Relaxed structures from a DFT study of an O vacancy near the interface of amorphous SiO2 on amorphous InGaZnO4 (model 2)

They can include metastable forms and reference structures, such as a clean host or a free molecule. Learned potentials proposed many of the starting structures, and made any amorphous part.

A reaction's end (Ga20H2In20O149Si35Zn20), relaxed in r2SCAN:
246
Lattice="11 0 0 0 11 0 0 0 26.7144" pbc="T T T"
O 6.976 1.469 0.146
In 8.369 5.818 0.128
In 10.965 9.028 0.078
O 3.484 9.053 0.155
Zn 9.001 1.175 0.255
Zn 10.695 3.523 0.618
O 7.22 3.972 0.559
O 6.665 6.922 0.786
O 6.761 9.506 0.903
Zn 5.887 0.21 1.001
O 9.717 10.551 0.996
Ga 2.52 10.53 1.104
Zn 2.635 7.566 1.252
O 9.687 7.801 1.294
Zn 2.305 2.569 1.703
O 4.208 0.056 1.786
O 9.519 2.433 1.818
O 3.942 6.273 1.751
O 1.402 9.191 1.811
O 0.976 4.096 2.018
O 1.595 0.862 2.15
O 8.975 5.359 2.165
In 8.447 9.247 2.258
Zn 10.624 6.576 2.422
Zn 10.536 0.731 2.461
In 7.871 3.483 2.622
In 5.706 6.632 2.671
O 3.521 3.368 2.878
O 1.433 6.847 2.937
In 2.786 5.258 3.203
O 6.597 2.003 3.313
O 7.441 7.664 3.463
Ga 4.556 10.271 3.455
O 8.922 10.827 3.541
Ga 1.566 8.607 3.631
O 3.479 8.795 3.708
O 6.364 10.229 3.722
In 0.013 3.606 3.783
O 6.688 5.079 3.846
Zn 4.794 2.4 3.901
Ga 8.421 6.005 3.95
Zn 1.9 0.829 4.244
O 0.153 1.648 4.265
Ga 7.357 0.71 4.43
O 9.126 4.084 4.449
O 3.84 0.645 4.458
O 4.352 6.292 4.497
O 10.025 6.76 4.464
O 0.88 10.043 4.619
O 1.521 4.628 5.072
Zn 6.929 8.759 5.098
Zn 10.066 0.085 5.161
Ga 3.66 7.826 5.441
O 4.528 3.518 5.506
Ga 5.523 5.204 5.529
O 1.723 7.808 5.515
O 8.65 1.371 5.65
O 5.056 9.075 5.904
Ga 2.749 3.576 6.099
In 0.243 6.331 6.133
O 6.81 6.827 6.092
O 8.354 9.618 6.116
O 6.194 0.988 6.199
O 2.346 1.77 6.295
H 7.208 3.879 6.258
In 4.295 0.139 6.478
In 9.065 3.259 6.469
Ga 1.085 9.492 6.463
O 10.963 10.965 6.961
Zn 6.197 2.782 7.126
H 5.471 5.103 7.114
O 9.515 5.337 7.083
O 3.845 6.966 7.09
O 2.703 9.904 7.226
Zn 7.853 0.429 7.289
Ga 0.878 1.474 7.429
Ga 7.834 6.035 7.362
Zn 5.58 7.808 7.41
O 10.915 3.045 7.471
O 10.892 8.331 7.476
Ga 9.111 8.946 7.614
O 2.824 4.138 7.849
O 8.059 2.282 8.156
O 1.075 6.09 8.189
Ga 2.99 5.977 8.33
O 8.3 7.508 8.46
O 4.443 0.625 8.556
Zn 3.379 2.511 8.812
Zn 0.199 4.436 8.808
O 8.371 10.199 8.808
O 5.454 3.087 8.894
O 7.28 5.256 8.976
O 5.462 8.742 9.016
O 1.705 1.439 9.078
In 3.579 9.697 9.127
Ga 0.67 7.812 9.245
O 2.571 7.765 9.589
Ga 8.64 2.684 9.828
Ga 5.697 4.679 9.801
O 4.194 5.771 9.764
Ga 8.783 6.135 9.854
O 0.455 9.555 10.063
Zn 9.811 10.588 10.083
O 10.005 1.508 10.179
O 9.521 4.358 10.195
In 5.37 1.373 10.331
O 10.402 6.998 10.288
In 7.064 8.928 10.278
Ga 0.741 1.968 10.518
O 3.76 2.65 10.784
O 1.085 3.816 10.777
O 3.482 10.554 11.018
O 7.376 2.121 11.094
Ga 3.716 7.084 11.114
O 7.92 7.095 11.18
O 6.087 10.626 11.266
Ga 2.803 3.904 11.615
O 5.992 4.747 11.636
O 8.712 9.714 11.551
In 1.585 10.082 11.723
O 5.335 7.867 11.829
Zn 10.616 4.665 11.934
O 0.954 1.089 12.094
O 3.034 5.666 12.21
In 9.683 7.928 12.261
O 2.745 8.247 12.311
In 7.576 0.355 12.485
Zn 6.953 3.395 12.618
In 6.702 6.4 12.746
In 4.425 9.658 12.709
O 10.808 6.283 12.893
Zn 1.492 7.04 13.175
O 0.321 9.06 13.287
O 2.621 3.397 13.383
O 6.187 1.889 13.494
O 8.099 4.723 13.523
O 10.368 3.456 13.61
O 8.985 0.711 13.844
O 8.182 7.559 13.828
O 2.461 10.495 13.788
In 0.982 2.087 13.88
O 5.671 10.507 14.124
In 3.472 5.058 14.249
O 5.291 6.207 14.381
Si 1.158 9.854 14.47
Si 9.194 4.093 14.572
Si 5.634 1.012 14.746
O 0.182 0.067 14.987
O 2.193 6.482 15.087
Si 9.538 10.976 15.138
O 4.166 1.503 15.24
O 8.991 9.481 15.329
O 8.329 3.023 15.436
Si 8.18 8.097 15.351
O 4.043 8.23 15.594
O 1.665 2.489 15.718
O 9.864 5.019 15.749
Si 5.314 7.226 15.679
O 1.453 8.905 15.737
O 6.608 8.15 15.772
O 6.615 1.152 16.043
Si 2.541 7.761 16.044
Si 3.185 2.404 16.137
O 3.914 3.967 16.141
O 9.203 0.775 16.494
Si 8.005 1.855 16.495
O 8.856 7.227 16.514
O 5.117 6.211 16.929
Si 9.405 5.829 17.081
Si 4.67 4.74 17.417
O 2.573 7.529 17.627
O 3.172 1.952 17.674
O 5.928 3.887 17.876
O 8.252 5.053 17.912
O 7.984 2.413 18.01
O 10.562 6.173 18.16
O 0.751 0.782 18.407
Si 7.413 3.824 18.531
O 3.634 4.842 18.626
Si 2.019 1.774 18.789
Si 2.585 7.925 19.197
O 1.393 3.186 19.262
O 9.864 9.779 19.262
O 3.003 9.46 19.471
Si 10.856 0.054 19.565
Si 10.859 6.556 19.715
O 1.133 7.543 19.768
O 2.891 1.087 19.973
O 3.651 7.04 20.009
O 7.382 3.861 20.142
Si 3.801 5.447 20.132
O 9.929 1.142 20.352
O 9.692 7.432 20.442
O 0.133 5.158 20.509
Si 2.561 10.611 20.535
Si 9.288 8.995 20.613
O 0.963 10.508 20.629
Si 1.26 3.995 20.66
O 5.266 5.226 20.697
O 2.664 4.732 21.018
O 7.696 9.053 20.976
Si 6.486 4.436 21.372
Si 9.389 0.6 21.794
O 0.981 2.882 21.799
O 9.821 9.989 21.841
O 7.766 0.546 21.889
O 3.19 10.503 21.99
O 5.845 3.236 22.241
Si 7.234 10.023 22.228
O 7.309 5.462 22.277
O 5.642 9.89 22.32
O 10.023 1.535 22.942
Si 4.397 10.621 23.035
Si 0.444 2.284 23.192
O 4.877 1.11 23.418
O 9.584 4.996 23.423
O 8.761 7.408 23.382
Si 8.22 5.88 23.547
Si 5.298 2.646 23.625
O 7.829 9.75 23.721
O 1.362 1.232 24.036
O 3.938 3.38 24.184
O 0.441 3.495 24.246
O 0.904 6.017 24.298
Si 8.831 8.665 24.404
O 3.877 9.922 24.383
Si 10.741 4.908 24.522
O 6.454 2.86 24.754
O 3.178 7.366 24.801
O 10.277 9.152 24.856
O 7.526 5.641 24.956
Si 2.027 6.388 25.403
Si 3.967 8.665 25.383
O 5.544 8.309 25.469
Si 1.186 1.281 25.663
Si 3.45 3.54 25.718
O 8.114 8.187 25.809
O 2.74 4.977 25.92
O 10.195 4.927 26.072
O 10.768 1.844 26.211
O 2.362 2.381 26.251
O 1.515 10.821 26.262
Si 6.361 2.935 26.378
O 1.281 7.158 26.61
Si 6.691 8.255 26.574
O 4.75 3.192 26.665

A reaction's end (Ga20H2In20O149Si35Zn20), relaxed in HSE06:
246
Lattice="11 0 0 0 11 0 0 0 26.7144" pbc="T T T"
In 10.946 9.02 0.048
O 6.935 1.437 0.091
In 8.373 5.741 0.093
O 3.5 9.062 0.1
Zn 8.996 1.147 0.181
O 7.208 3.929 0.514
Zn 10.72 3.498 0.6
O 6.71 6.891 0.727
Zn 5.834 0.119 0.833
O 6.756 9.451 0.885
O 9.709 10.54 0.967
Ga 2.508 10.534 1.058
Zn 2.622 7.581 1.194
O 9.692 7.811 1.294
O 4.198 0.07 1.722
O 9.486 2.393 1.731
Zn 2.344 2.563 1.729
O 3.918 6.269 1.664
O 1.416 9.191 1.77
O 0.979 4.061 2.026
O 1.604 0.859 2.134
O 8.968 5.323 2.134
In 8.457 9.233 2.237
Zn 10.542 0.76 2.403
Zn 10.608 6.599 2.446
In 5.687 6.658 2.548
In 7.875 3.438 2.554
O 3.546 3.382 2.922
O 1.436 6.872 2.928
In 2.754 5.261 3.118
O 6.61 2.049 3.408
Ga 4.541 10.329 3.396
O 7.395 7.636 3.486
O 8.925 10.806 3.527
Ga 1.608 8.628 3.604
O 6.636 5.072 3.71
O 3.494 8.855 3.721
O 6.336 10.247 3.724
In 0.013 3.668 3.825
Ga 8.396 5.955 3.899
Zn 4.799 2.442 3.995
Zn 1.901 0.843 4.222
O 0.153 1.682 4.24
O 4.307 6.354 4.344
Ga 7.396 0.688 4.38
O 9.042 3.991 4.445
O 3.856 0.675 4.458
O 10.005 6.663 4.455
O 0.908 10.04 4.609
Zn 6.848 8.786 5.04
Zn 10.15 0.091 5.103
O 1.546 4.626 5.101
Ga 5.439 5.231 5.262
H 7.226 3.622 5.439
Ga 3.659 7.78 5.439
O 1.756 7.815 5.529
O 4.559 3.671 5.626
O 8.656 1.272 5.683
H 6.77 3.369 5.977
O 5.077 8.935 5.969
In 0.27 6.28 6.125
O 8.315 9.444 6.108
Ga 2.745 3.613 6.183
O 6.196 0.846 6.26
O 2.441 1.775 6.347
O 6.555 6.276 6.302
In 4.261 0.077 6.468
In 9.285 3.089 6.476
Ga 1.103 9.462 6.463
O 0.023 10.965 6.933
O 9.49 5.146 7.033
O 3.916 6.656 6.977
Zn 7.913 0.202 7.198
O 2.726 9.876 7.266
Ga 0.998 1.4 7.49
Ga 7.852 5.8 7.455
Zn 5.525 7.66 7.492
O 10.91 8.309 7.478
O 0.031 2.966 7.569
Ga 9.104 8.784 7.596
Zn 6.124 2.116 7.723
O 2.802 4.121 7.949
O 8.06 2.378 8.115
O 1.066 6.093 8.235
Ga 2.981 5.977 8.383
O 8.277 7.35 8.395
O 4.556 0.651 8.582
O 8.414 10.088 8.771
Zn 3.361 2.539 8.936
Zn 0.261 4.417 8.865
O 5.471 8.708 9.041
O 7.261 5.156 9.104
O 1.754 1.359 9.167
O 5.391 3.057 9.162
In 3.617 9.711 9.166
Ga 0.692 7.828 9.262
O 2.616 7.752 9.555
Ga 8.637 2.725 9.834
O 4.227 5.787 9.801
Ga 8.78 6.146 9.912
Ga 5.692 4.671 9.975
Zn 9.868 10.554 10.01
O 9.99 1.501 10.139
O 0.554 9.588 10.06
O 9.534 4.386 10.223
O 10.35 7.113 10.288
In 7.049 8.941 10.33
Ga 0.72 1.952 10.546
In 5.154 1.276 10.617
O 1.045 3.8 10.819
O 3.621 2.615 10.934
O 7.418 2.161 11.13
Ga 3.723 7.093 11.136
O 3.555 10.596 11.064
O 7.889 7.112 11.211
O 6.14 10.602 11.372
O 8.764 9.735 11.519
Ga 2.718 3.943 11.703
O 5.934 4.75 11.799
In 1.613 10.129 11.756
O 5.322 7.856 11.888
Zn 10.576 4.651 11.992
O 0.91 1.1 12.142
O 3.01 5.703 12.243
In 9.678 7.955 12.281
O 2.736 8.29 12.285
In 7.723 0.425 12.396
Zn 6.946 3.375 12.699
In 6.702 6.418 12.814
In 4.431 9.616 12.785
O 10.799 6.307 12.869
Zn 1.473 7.085 13.191
O 0.331 9.057 13.324
O 6.191 1.788 13.464
O 2.541 3.484 13.472
O 10.34 3.436 13.649
O 8.088 4.719 13.592
O 2.438 10.512 13.806
O 8.956 0.683 13.916
In 0.968 2.1 13.931
O 8.177 7.588 13.857
In 3.47 5.117 14.288
O 5.537 10.456 14.258
O 5.286 6.242 14.443
Si 1.146 9.87 14.501
Si 9.184 4.075 14.623
Si 5.615 0.98 14.759
O 0.167 0.072 15.024
O 2.186 6.542 15.09
O 4.182 1.595 15.225
Si 9.53 10.958 15.197
Si 8.182 8.093 15.391
O 9.024 9.455 15.399
O 8.323 3.006 15.482
Si 5.316 7.255 15.742
O 4.046 8.252 15.655
O 1.664 2.467 15.765
O 9.883 4.99 15.783
O 6.618 8.165 15.826
O 1.464 8.948 15.78
O 6.599 1.14 16.05
Si 2.537 7.793 16.074
Si 3.192 2.439 16.153
O 3.886 4.018 16.174
O 9.179 0.755 16.547
Si 7.979 1.83 16.525
O 8.841 7.184 16.528
O 5.119 6.241 16.986
Si 9.417 5.807 17.104
Si 4.667 4.766 17.445
O 2.552 7.518 17.648
O 3.211 1.973 17.686
O 5.932 3.909 17.868
O 8.284 5.02 17.942
O 7.941 2.388 18.038
O 10.578 6.177 18.164
O 0.781 0.802 18.398
Si 7.404 3.814 18.538
O 3.648 4.855 18.664
Si 2.047 1.789 18.785
Si 2.581 7.932 19.209
O 9.892 9.792 19.225
O 1.423 3.201 19.259
Si 10.874 0.069 19.539
O 2.998 9.468 19.452
Si 10.866 6.562 19.716
O 1.135 7.548 19.788
O 2.909 1.092 19.968
O 3.648 7.062 20.031
O 7.36 3.866 20.144
Si 3.8 5.473 20.16
O 9.935 1.151 20.314
O 9.693 7.448 20.416
O 0.136 5.163 20.503
Si 2.566 10.617 20.518
Si 9.299 9.012 20.564
O 0.97 10.528 20.614
Si 1.269 4.008 20.653
O 5.261 5.263 20.731
O 7.706 9.075 20.91
O 2.658 4.756 21.036
Si 6.478 4.448 21.371
O 7.774 0.558 21.845
Si 9.393 0.61 21.751
O 0.984 2.886 21.776
O 9.82 10.001 21.795
O 3.195 10.485 21.968
O 5.834 3.239 22.218
Si 7.25 10.032 22.17
O 7.314 5.463 22.27
O 5.66 9.902 22.261
O 10.026 1.536 22.904
Si 4.415 10.613 22.99
Si 0.444 2.282 23.161
O 4.874 1.104 23.378
O 9.584 4.992 23.408
O 8.779 7.408 23.351
Si 8.231 5.887 23.525
Si 5.282 2.639 23.589
O 7.843 9.749 23.659
O 1.363 1.234 23.999
O 3.925 3.368 24.146
O 0.438 3.488 24.215
O 0.902 6.01 24.258
O 3.925 9.906 24.342
Si 8.847 8.675 24.355
Si 10.745 4.9 24.496
O 6.436 2.85 24.717
O 3.181 7.363 24.75
O 10.284 9.163 24.823
O 7.537 5.658 24.931
Si 3.982 8.65 25.338
Si 2.028 6.391 25.351
O 5.552 8.273 25.442
Si 1.191 1.288 25.624
Si 3.437 3.541 25.675
O 8.131 8.216 25.761
O 2.74 4.982 25.866
O 10.209 4.91 26.046
O 10.77 1.835 26.165
O 2.354 2.39 26.217
O 1.521 10.833 26.224
Si 6.334 2.906 26.336
O 1.28 7.17 26.548
Si 6.718 8.225 26.521
O 4.733 3.191 26.623

A reaction's end (Ga20H2In20O149Si35Zn20), relaxed in HSE06:
246
Lattice="11 0 0 0 11 0 0 0 26.7144" pbc="T T T"
In 0.009 9.033 0.047
O 6.97 1.406 0.072
In 8.382 5.722 0.057
O 3.523 9.068 0.116
Zn 9.013 1.144 0.189
O 7.272 3.897 0.456
Zn 10.677 3.521 0.592
O 6.767 6.892 0.763
Zn 5.872 0.118 0.875
O 6.819 9.461 0.911
O 9.755 10.547 0.962
Ga 2.545 10.528 1.078
Zn 2.692 7.557 1.23
O 9.81 7.848 1.325
Zn 2.311 2.587 1.651
O 4.23 0.063 1.752
O 9.483 2.393 1.754
O 4.009 6.316 1.768
O 1.468 9.172 1.795
O 0.964 4.059 1.981
O 9.153 5.322 2.036
O 1.625 0.863 2.13
In 8.532 9.214 2.237
Zn 10.76 6.532 2.336
Zn 10.558 0.751 2.399
In 7.867 3.474 2.541
In 5.785 6.62 2.649
O 3.611 3.424 2.675
O 1.539 6.826 2.979
In 2.946 5.26 3.275
O 6.579 2.055 3.352
O 6.848 5.069 3.52
O 7.482 7.697 3.478
Ga 4.542 10.407 3.462
O 8.933 10.82 3.503
Ga 1.613 8.606 3.619
In 0.017 3.622 3.734
Ga 8.489 5.972 3.791
O 3.476 8.947 3.795
O 6.32 10.279 3.812
Zn 4.78 2.559 3.911
Zn 1.884 0.803 4.203
O 0.153 1.656 4.231
Ga 7.409 0.721 4.309
O 9.142 4.036 4.399
O 10.052 6.725 4.398
O 3.832 0.765 4.483
O 4.424 6.458 4.462
O 0.863 10.011 4.607
Zn 10.078 0.122 5.134
O 1.374 4.642 5.107
Zn 6.866 8.757 5.069
O 4.11 3.909 5.231
Ga 3.697 7.918 5.457
O 8.573 1.326 5.64
O 1.784 7.815 5.57
Ga 5.073 5.394 5.923
O 5.07 9.07 6.041
In 0.25 6.351 6.075
O 8.254 9.581 6.138
Ga 2.542 3.591 6.161
O 6.594 6.592 6.22
O 6.077 1.14 6.385
O 2.334 1.765 6.37
In 9.099 3.215 6.394
In 4.225 0.234 6.534
H 7.503 4.22 6.463
Ga 1.071 9.491 6.456
O 10.955 10.965 6.933
O 3.988 6.65 7.002
H 5.534 4.38 7.15
O 9.652 5.348 7.133
O 2.701 9.885 7.226
Zn 7.761 0.378 7.262
Ga 7.815 5.74 7.299
O 10.91 3.013 7.415
O 10.859 8.338 7.45
Ga 0.855 1.443 7.485
Zn 6.198 2.765 7.466
Zn 5.672 7.817 7.507
Ga 9.04 8.842 7.585
O 2.835 4.117 7.897
O 8.059 2.308 8.142
O 1.096 6.117 8.186
O 8.197 7.378 8.313
Ga 2.971 5.957 8.394
O 4.347 0.632 8.643
Zn 10.953 4.559 8.632
O 8.354 10.119 8.794
Zn 3.311 2.515 8.912
O 7.212 5.21 9.04
O 1.636 1.434 9.138
O 5.415 8.734 9.1
O 5.43 3.003 9.229
Ga 0.661 7.825 9.215
In 3.541 9.712 9.158
O 2.591 7.754 9.529
Ga 8.614 2.715 9.834
O 4.189 5.767 9.816
Ga 8.697 6.204 9.808
Ga 5.683 4.666 9.957
O 0.523 9.583 10.038
Zn 9.842 10.577 10.001
O 9.495 4.414 10.142
O 9.974 1.512 10.156
O 10.303 7.112 10.217
In 7.035 9.002 10.321
In 5.149 1.293 10.535
Ga 0.687 2.005 10.573
O 3.568 2.59 10.908
O 1.018 3.813 10.902
Ga 3.702 7.088 11.142
O 3.512 10.564 11.076
O 7.437 2.192 11.169
O 7.855 7.154 11.166
O 6.12 10.654 11.343
O 8.742 9.761 11.521
Ga 2.705 3.922 11.713
In 1.573 10.127 11.746
O 5.936 4.776 11.778
Zn 10.55 4.688 11.928
O 5.282 7.87 11.909
O 0.897 1.099 12.145
In 9.65 7.971 12.236
O 2.999 5.689 12.25
O 2.687 8.267 12.262
In 7.685 0.453 12.413
Zn 6.936 3.403 12.699
O 10.761 6.333 12.826
In 6.69 6.444 12.788
In 4.376 9.623 12.795
Zn 1.45 7.06 13.18
O 0.302 9.071 13.3
O 6.18 1.822 13.478
O 2.582 3.454 13.487
O 10.334 3.464 13.622
O 8.082 4.75 13.579
O 8.158 7.612 13.826
O 2.439 10.476 13.799
O 8.969 0.695 13.891
In 0.949 2.125 13.919
O 5.55 10.47 14.219
In 3.476 5.107 14.284
O 5.287 6.228 14.431
Si 1.131 9.858 14.485
Si 9.178 4.093 14.6
Si 5.609 0.987 14.754
O 0.168 0.067 15.014
O 2.174 6.524 15.073
O 4.169 1.57 15.23
Si 9.53 10.968 15.177
O 8.314 3.016 15.45
Si 8.172 8.104 15.366
O 8.998 9.473 15.378
O 4.033 8.24 15.622
Si 5.307 7.245 15.725
O 1.647 2.454 15.759
O 9.882 4.995 15.768
O 6.609 8.154 15.813
O 1.44 8.922 15.756
O 6.602 1.14 16.04
Si 3.176 2.426 16.146
Si 2.526 7.778 16.053
O 3.872 4.006 16.168
O 9.186 0.773 16.523
Si 7.982 1.843 16.501
O 8.855 7.199 16.491
O 5.098 6.234 16.97
Si 9.411 5.819 17.083
Si 4.657 4.755 17.435
O 2.553 7.511 17.627
O 3.203 1.959 17.678
O 5.928 3.902 17.845
O 8.26 5.045 17.906
O 7.955 2.406 18.011
O 10.564 6.176 18.156
O 0.784 0.785 18.406
Si 7.402 3.826 18.511
O 3.652 4.842 18.664
Si 2.052 1.772 18.789
Si 2.583 7.922 19.19
O 9.9 9.776 19.238
O 1.432 3.186 19.259
O 2.997 9.458 19.433
Si 10.882 0.054 19.551
Si 10.868 6.551 19.708
O 1.139 7.535 19.77
O 2.921 1.075 19.968
O 3.652 7.055 20.013
O 7.366 3.877 20.115
Si 3.808 5.467 20.157
O 9.942 1.138 20.323
O 9.706 7.433 20.426
O 0.145 5.149 20.488
Si 2.578 10.599 20.515
Si 9.313 8.998 20.581
O 0.982 10.515 20.623
Si 1.279 3.997 20.65
O 5.269 5.269 20.731
O 7.723 9.057 20.935
O 2.666 4.75 21.034
Si 6.497 4.453 21.354
Si 9.404 0.6 21.762
O 0.997 2.873 21.773
O 9.836 9.992 21.808
O 7.786 0.542 21.861
O 3.219 10.444 21.958
O 5.861 3.239 22.198
O 7.354 5.463 22.237
Si 7.272 10.015 22.196
O 5.683 9.87 22.286
O 10.036 1.534 22.909
Si 4.431 10.593 22.989
Si 0.457 2.274 23.162
O 4.879 1.097 23.336
O 8.799 7.416 23.349
O 9.636 5.019 23.377
Si 8.265 5.888 23.498
Si 5.309 2.623 23.563
O 7.87 9.747 23.688
O 1.368 1.219 24.003
O 3.96 3.36 24.13
O 0.463 3.488 24.207
O 0.963 6.007 24.27
Si 8.876 8.667 24.373
O 3.949 9.904 24.353
Si 10.787 4.91 24.477
O 6.478 2.806 24.68
O 3.233 7.358 24.777
O 10.319 9.149 24.83
O 7.556 5.64 24.893
Si 2.084 6.377 25.374
Si 4.021 8.655 25.361
O 5.593 8.294 25.483
Si 1.206 1.284 25.629
Si 3.484 3.524 25.664
O 8.172 8.19 25.782
O 2.804 4.97 25.875
O 10.229 4.923 26.014
O 10.791 1.839 26.176
O 2.385 2.38 26.197
O 1.541 10.83 26.242
Si 6.382 2.874 26.299
O 4.787 3.155 26.589
O 1.342 7.144 26.584
Si 6.763 8.224 26.561
